Relaxed structures: Fm-3m Ag(100) on P4/nmm LaOBr(001)

2 cells of Ag(100) on 1 of LaOBr(001), with [010] along [100]; the film is strained by +1.5% and +1.5% in the plane and −2.1% along its normal. The learned potential PET-MAD placed the film on the substrate, for up to three pairs of terminations. DFT then relaxed up to 6 Å on each side of the interface, with the rest of the substrate held and the rest of the film rigid, and the same atoms of each slab alone.

The interface (Ag12Br6La6O6), relaxed in r2SCAN+rVV10:
30
Lattice="4.1433 0 0 0 4.1433 0 0 0 46.08" pbc="T T F"
Br 2.07 0.003 6.599
La 0.003 2.072 8.187
O 0.007 0.002 9.384
O 2.076 2.072 9.382
La 2.073 0.003 10.585
Br 0 2.072 12.076
Br 2.072 0 14.101
La 0 2.072 15.595
O 0 0 16.789
O 2.072 2.072 16.789
La 2.072 0 17.984
Br 0 2.072 19.477
Br 2.072 0 21.503
La 0.001 2.071 22.983
O 2.073 2.07 24.179
O 0.001 4.142 24.179
La 2.073 4.142 25.366
Br 0.002 2.07 26.9
Ag 1.103 0.961 29.73
Ag 3.131 3.076 29.73
Ag 3.158 0.987 31.698
Ag 1.077 3.05 31.698
Ag 1.082 0.982 33.679
Ag 3.154 3.053 33.678
Ag 3.154 0.982 35.685
Ag 1.082 3.053 35.685
Ag 1.078 0.98 37.694
Ag 3.15 3.051 37.694
Ag 3.149 0.982 39.655
Ag 1.078 3.053 39.655

The strained slab of Fm-3m Ag(100) alone (Ag12), relaxed in r2SCAN+rVV10:
12
Lattice="4.1433 0 0 0 4.1433 0 0 0 23.04" pbc="T T F"
Ag 1.084 0.973 6.569
Ag 3.156 3.045 6.569
Ag 3.156 0.973 8.538
Ag 1.085 3.044 8.538
Ag 1.086 0.972 10.516
Ag 3.157 3.044 10.516
Ag 3.158 0.972 12.52
Ag 1.087 3.044 12.52
Ag 1.083 0.971 14.53
Ag 3.155 3.042 14.53
Ag 3.154 0.972 16.491
Ag 1.082 3.044 16.491
